Relaxed crystal structures

Na2MnI2Br2 (Cmmm), relaxed in r2SCAN+U:
{"group": "Cmmm", "cell": {"a": 8.375, "b": 12.673, "c": 4.173}, "sites": [["Na", "4e", 0.25, 0.25, 0], ["Mn", "2c", 0.5, 0, 0.5], ["I", "4g", 0.2543, 0, 0], ["Br", "4j", 0, 0.2821, 0.5]]}

NaMnIO6 (P312), relaxed in r2SCAN+U:
{"group": "P312", "cell": {"a": 5.013, "c": 5.144}, "sites": [["Na", "1a", 0, 0, 0], ["Mn", "1d", "1/3", "2/3", 0.5], ["I", "1f", "2/3", "1/3", 0.5], ["O", "6l", 0.3756, 0.0029, 0.2957]]}

Cs2MnVI6 (Fm-3m), relaxed in r2SCAN+U:
{"group": "Fm-3m", "cell": {"a": 11.661}, "sites": [["Cs", "8c", 0.25, 0.25, 0.25], ["Mn", "4a", 0, 0, 0], ["V", "4b", 0.5, 0.5, 0.5], ["I", "24e", 0.2509, 0, 0]]}

MnPtI6 (R-3), relaxed in r2SCAN+U:
{"group": "R-3", "cell": {"a": 7.056, "c": 19.089}, "sites": [["Pt", "3a", 0, 0, 0], ["Mn", "3b", 0, 0, 0.5], ["I", "18f", 0.3163, 0.3145, 0.0815]]}

MnPtI6 (P312), relaxed in r2SCAN+U:
{"group": "P312", "cell": {"a": 7.118, "c": 7.208}, "sites": [["Mn", "1d", "1/3", "2/3", 0.5], ["Pt", "1f", "2/3", "1/3", 0.5], ["I", "6l", 0.3643, 0.0217, 0.2806]]}

NiMnI4 (Imma), relaxed in r2SCAN+U:
{"group": "Imma", "cell": {"a": 8.137, "b": 8.365, "c": 11.671}, "sites": [["Mn", "4a", 0, 0, 0], ["Ni", "4c", 0.25, 0.25, 0.25], ["I", "8h", 0, 0.0194, 0.2494], ["I", "8i", 0.2489, 0.25, 0.0089]]}

CsMnCrI6 (C2), relaxed in r2SCAN+U:
{"group": "C2", "cell": {"a": 10.732, "b": 12.701, "c": 7.636, "beta": 134.36}, "sites": [["Cs", "2a", 0, 0, 0], ["Mn", "2b", 0, 0.3058, 0.5], ["Cr", "2b", 0, 0.7605, 0.5], ["I", "2b", 0, 0.5238, 0.5], ["I", "2b", 0, 0.9715, 0.5], ["I", "4c", 0.1889, 0.2593, 0.0018], ["I", "4c", 0.1932, 0.739, 0.378]]}

Tl2MnVI6 (R-3), relaxed in r2SCAN+U:
{"group": "R-3", "cell": {"a": 8.1, "c": 19.551}, "sites": [["Tl", "6c", 0, 0, 0.2231], ["V", "3a", 0, 0, 0], ["Mn", "3b", 0, 0, 0.5], ["I", "18f", 0.2402, 0.3308, 0.0831]]}

AgMnIO6 (P312), relaxed in r2SCAN+U:
{"group": "P312", "cell": {"a": 5.049, "c": 5.152}, "sites": [["Ag", "1a", 0, 0, 0], ["Mn", "1d", "1/3", "2/3", 0.5], ["I", "1f", "2/3", "1/3", 0.5], ["O", "6l", 0.3755, 0.003, 0.2955]]}

LiMnIO6 (R3), relaxed in r2SCAN+U:
{"group": "R3", "cell": {"a": 4.945, "c": 12.835}, "sites": [["Li", "3a", 0, 0, 0.29], ["I", "3a", 0, 0, -0.0011], ["Mn", "3a", 0, 0, 0.4996], ["O", "9b", 0.2934, 0.3402, 0.0765], ["O", "9b", 0.7078, 0.6729, 0.9132]]}

AgMnIO6 (R3), relaxed in r2SCAN+U:
{"group": "R3", "cell": {"a": 5.041, "c": 16.613}, "sites": [["Ag", "3a", 0, 0, 0.145], ["Mn", "3a", 0, 0, 0.3301], ["I", "3a", 0, 0, 0.66], ["O", "9b", 0.3769, -0.0012, 0.9312], ["O", "9b", 0.9956, 0.6211, 0.0591]]}

TlMnIO6 (P312), relaxed in r2SCAN+U:
{"group": "P312", "cell": {"a": 5.044, "c": 6.305}, "sites": [["Tl", "1a", 0, 0, 0], ["Mn", "1d", "1/3", "2/3", 0.5], ["I", "1f", "2/3", "1/3", 0.5], ["O", "6l", 0.3809, 0.0028, 0.3317]]}
